Relaxed surfaces of AsInGe14 (F-43m)

Miller indices refer to the conventional cell with roughly a = 11.5 Å. A slab's termination, or an adsorbate's site, needn't be the most stable one. Unless it was free, the lattice is the bulk crystal's, which may come from another functional.

A (111) slab (2 As, 28 Ge and 2 In atoms), relaxed in r2SCAN with the first 16 atoms held:
32
Lattice="8.1399 0 0 -4.0699 7.0493 0 0 0 25.1617" pbc="T T F"
Ge -2.008 3.54 10.504
Ge 2.008 3.54 10.504
Ge 0 7.018 10.504
Ge 0 0 10.58
In 4.07 2.35 11.346
Ge 0 2.407 11.305
Ge -1.986 5.846 11.305
Ge 1.986 5.846 11.305
Ge 0 2.288 13.816
Ge -2.088 5.905 13.816
Ge 2.088 5.905 13.816
Ge 4.07 2.35 13.871
Ge 2.084 1.203 14.709
Ge 6.056 1.203 14.709
Ge 4.07 4.643 14.709
As 0 4.7 14.669
Ge 1.971 1.138 6.967
Ge 6.169 1.138 6.967
Ge 4.07 4.773 6.967
Ge 0 4.7 7.783
Ge 4.07 0.113 8.013
Ge 2.133 3.468 8.013
Ge 6.007 3.468 8.013
As 0 0 8.11
Ge 2.284 1.319 17.202
Ge 5.856 1.319 17.202
Ge 4.07 4.412 17.202
Ge 0 4.7 17.16
In 0 0 17.526
Ge -1.975 3.559 18.21
Ge 1.975 3.559 18.21
Ge 0 6.98 18.21

A (111) slab (2 As, 28 Ge and 2 In atoms), relaxed in r2SCAN with the first 16 atoms held:
32
Lattice="8.1399 0 0 -4.0699 7.0493 0 0 0 25.1913" pbc="T T F"
Ge 2.088 1.206 10.483
Ge 6.052 1.206 10.483
Ge 4.07 4.638 10.483
Ge 0 4.7 10.538
As 0 0 11.335
Ge -1.986 3.553 11.375
Ge 1.986 3.553 11.375
Ge 0 6.993 11.375
Ge -2.008 3.54 13.816
Ge 2.008 3.54 13.816
Ge 0 7.018 13.816
Ge 0 0 13.892
Ge 0 2.407 14.618
Ge -1.986 5.846 14.618
Ge 1.986 5.846 14.618
In 4.07 2.35 14.658
Ge 4.07 2.35 6.836
Ge 0 2.205 7.457
Ge -2.16 5.947 7.457
Ge 2.16 5.947 7.457
In 0 4.7 7.723
Ge 2.119 1.223 7.998
Ge 6.021 1.223 7.998
Ge 4.07 4.602 7.998
Ge 0 2.387 17.105
Ge -2.003 5.856 17.105
Ge 2.003 5.856 17.105
Ge 4.07 2.35 17.382
Ge 2.017 1.165 17.95
Ge 6.123 1.165 17.95
Ge 4.07 4.72 17.95
As 0 4.7 18.097

A (100) slab (2 As, 28 Ge and 2 In atoms), relaxed in r2SCAN with the first 16 atoms held:
32
Lattice="8.1399 0 0 0 8.1399 0 0 0 24.4628" pbc="T T F"
Ge 2.084 1.986 10.117
Ge 6.056 1.986 10.117
Ge 2.084 6.154 10.117
Ge 6.056 6.154 10.117
Ge 2.062 0 11.537
Ge 6.078 0 11.537
Ge 1.982 4.07 11.519
Ge 6.158 4.07 11.519
Ge 4.07 0 12.926
In 0 0 12.995
As 4.07 4.07 12.995
Ge 0 4.07 13.065
Ge 4.07 1.982 14.472
Ge 0 2.062 14.453
Ge 0 6.078 14.453
Ge 4.07 6.158 14.472
Ge 8.104 4.07 7.038
In 2.681 4.071 7.314
As 7.467 0 7.397
Ge 5.022 0.002 7.914
Ge 4.099 2.158 8.582
Ge 4.099 5.985 8.582
Ge 8.103 2.106 8.719
Ge 8.103 6.033 8.719
Ge 6.09 1.986 15.898
Ge 2.005 2.18 15.924
Ge 1.998 5.924 15.924
Ge 6.098 6.093 15.89
Ge 2.943 8.118 16.598
Ge 7.041 4.032 16.877
Ge 5.386 8.107 17.273
Ge 1.521 4.049 17.601

A (211) slab (5 As, 70 Ge and 5 In atoms), relaxed in r2SCAN with the first 32 atoms held:
80
Lattice="8.1399 0 0 0 19.9385 0 0 0 24.9991" pbc="T T F"
Ge 1.982 0.852 10.721
Ge 6.158 0.852 10.721
Ge 2.008 10.811 10.736
Ge 6.132 10.811 10.736
Ge 1.986 13.252 10.723
Ge 6.154 13.252 10.723
Ge 2.084 3.363 10.78
Ge 6.056 3.363 10.78
As 4.07 0 11.926
Ge 4.07 7.444 11.926
Ge 0 10.009 11.87
In 4.07 9.969 11.926
Ge 4.07 17.381 11.926
Ge 0 7.499 11.988
Ge 0 17.457 11.958
Ge 0 19.898 11.983
Ge 2.062 4.165 13.085
Ge 6.078 4.165 13.085
Ge 2.084 6.606 13.073
Ge 6.056 6.606 13.073
Ge 2.088 14.145 13.071
Ge 6.052 14.145 13.071
Ge 1.986 16.656 13.13
Ge 6.154 16.656 13.13
Ge 4.07 3.363 14.219
Ge 0 0.797 14.276
Ge 4.07 0.852 14.337
In 0 3.323 14.276
Ge 0 10.735 14.276
Ge 4.07 10.811 14.308
As 0 13.292 14.276
Ge 4.07 13.252 14.333
Ge 3.681 19.923 6.906
Ge 7.335 13.317 7.121
Ge 0.165 3.335 7.203
As 4.719 13.171 7.399
In 2.763 2.593 7.626
Ge 2.615 17.448 7.651
Ge 8.048 11.08 7.801
Ge 7.851 1.041 7.896
Ge 4.229 10.902 7.985
Ge 2.008 7.273 8.135
Ge 6.128 7.117 8.185
Ge 1.981 9.853 8.435
Ge 5.718 19.87 8.419
Ge 6.233 9.599 8.493
Ge 1.722 19.678 8.559
Ge 6.275 17.562 8.886
In 0.525 16.702 9.342
Ge 0.007 14.033 9.438
Ge 4.079 4.115 9.465
Ge 4.13 16.634 9.528
Ge 0.009 4.1 9.616
As 0.016 6.641 9.633
Ge 4.037 6.618 9.561
Ge 4.117 14.105 9.654
Ge 2.027 7.504 15.42
Ge 6.119 7.508 15.421
Ge 2.087 10.052 15.522
Ge 6.055 10.062 15.523
Ge 1.786 17.423 15.487
Ge 6.349 17.435 15.491
Ge 2.002 19.904 15.452
Ge 6.136 19.918 15.46
In 4.074 16.466 16.25
Ge 4.073 4.479 16.479
As 4.073 6.931 16.734
Ge 4.064 13.902 16.745
Ge 0.007 13.958 16.679
Ge 0.004 4.45 16.808
Ge 0.004 6.948 16.846
Ge 0.002 16.587 17.042
Ge 2.07 3.175 17.099
Ge 6.077 3.172 17.102
Ge 2.07 12.583 17.294
Ge 6.071 12.586 17.28
Ge 2.736 0.909 17.665
Ge 5.418 0.905 17.681
Ge 2.703 10.348 18.017
Ge 5.425 10.357 18.017

A (110) slab (3 As, 42 Ge and 3 In atoms), relaxed in r2SCAN:
48
Lattice="8.1399 0 0 0 11.5115 0 0 0 26.656" pbc="T T F"
Ge 2.068 8.73 7.094
Ge 6.072 8.73 7.094
Ge 4.07 9.886 7.95
Ge 0 9.715 8.054
Ge 4.07 5.482 8.967
Ge 2.025 1.655 9.058
Ge 6.115 1.655 9.058
Ge 2.306 7.261 9.098
Ge 5.834 7.261 9.098
As 0 0.165 9.489
Ge 4.07 0.259 9.534
In 0 6.005 9.456
Ge 4.07 4.341 11.209
Ge 4.07 9.939 11.224
Ge 2.048 2.847 11.273
Ge 6.092 2.847 11.273
Ge 0 4.211 11.33
Ge 2.046 8.535 11.257
Ge 6.094 8.535 11.257
Ge 0 9.993 11.377
In 4.07 0.023 13.328
Ge 0 0.071 13.328
Ge 1.979 1.503 13.328
Ge 6.16 1.503 13.328
Ge 0 5.638 13.328
As 4.07 5.697 13.328
Ge 2.007 7.143 13.328
Ge 6.133 7.143 13.328
Ge 0 4.211 15.326
Ge 0 9.993 15.279
Ge 2.048 2.847 15.383
Ge 6.092 2.847 15.383
Ge 4.07 4.341 15.447
Ge 2.046 8.535 15.399
Ge 6.094 8.535 15.399
Ge 4.07 9.939 15.432
Ge 4.07 0.259 17.122
As 0 0.165 17.167
In 0 6.005 17.2
Ge 2.025 1.655 17.598
Ge 6.115 1.655 17.598
Ge 2.306 7.261 17.558
Ge 5.834 7.261 17.558
Ge 4.07 5.482 17.689
Ge 0 9.715 18.602
Ge 4.07 9.886 18.706
Ge 2.068 8.73 19.562
Ge 6.072 8.73 19.562

A (100) slab (4 As, 56 Ge and 4 In atoms), relaxed in r2SCAN:
64
Lattice="11.5115 0 0 0 11.5115 0 0 0 25.9905" pbc="T T F"
Ge 2.878 2.65 7.136
Ge 2.253 9.34 7.184
As 0.248 10.963 7.424
In 5.068 1.018 7.518
Ge 7.817 7.99 8.359
Ge 7.53 1.78 8.608
Ge 4.279 10.195 8.596
Ge 1.357 1.295 8.785
Ge 3.908 3.897 8.938
Ge 1.689 7.706 8.903
Ge 9.905 9.874 8.875
Ge 9.204 3.826 9.18
Ge 8.617 6.116 9.937
Ge 5.875 8.782 9.915
Ge 2.853 5.848 10.033
Ge 11.336 2.801 10.148
Ge 5.825 2.887 10.135
Ge 8.706 0.13 10.162
Ge 2.903 11.476 10.204
Ge 11.457 8.629 10.301
Ge 7.534 4.199 11.334
Ge 4.46 7.261 11.311
Ge 1.41 4.277 11.44
Ge 4.304 1.502 11.537
Ge 7.262 10.137 11.521
Ge 1.569 9.964 11.583
Ge 10.175 1.334 11.723
Ge 10.089 7.157 11.667
In 6.006 5.821 12.768
Ge 3 8.52 12.894
As 5.798 0.076 12.972
Ge 8.701 2.788 13.008
Ge 2.946 2.967 12.982
As 0.042 5.68 13.019
Ge 8.755 8.747 13.096
In 0.25 11.447 13.222
Ge 4.419 4.421 14.268
Ge 4.333 10.11 14.323
Ge 7.325 7.303 14.407
Ge 10.06 4.254 14.454
Ge 1.506 7.13 14.469
Ge 7.165 1.479 14.551
Ge 1.779 1.557 14.656
Ge 10.215 10.006 14.679
Ge 5.702 8.638 15.689
Ge 5.58 2.955 15.842
Ge 2.95 5.625 15.828
Ge 8.659 5.791 15.787
Ge 0.069 2.869 15.856
Ge 8.609 11.419 15.957
Ge 0.119 8.485 16.075
Ge 2.861 11.151 16.054
Ge 3.448 1.929 16.811
Ge 9.664 1.858 17.053
Ge 4.149 7.393 17.115
Ge 7.444 9.562 17.087
Ge 7.113 4.46 17.205
Ge 1.775 3.976 17.383
Ge 10.034 7.072 17.395
Ge 2.061 9.278 17.631
In 10.824 4.738 18.473
As 6.003 6.305 18.567
Ge 8.009 7.927 18.806
Ge 8.634 3.106 18.855
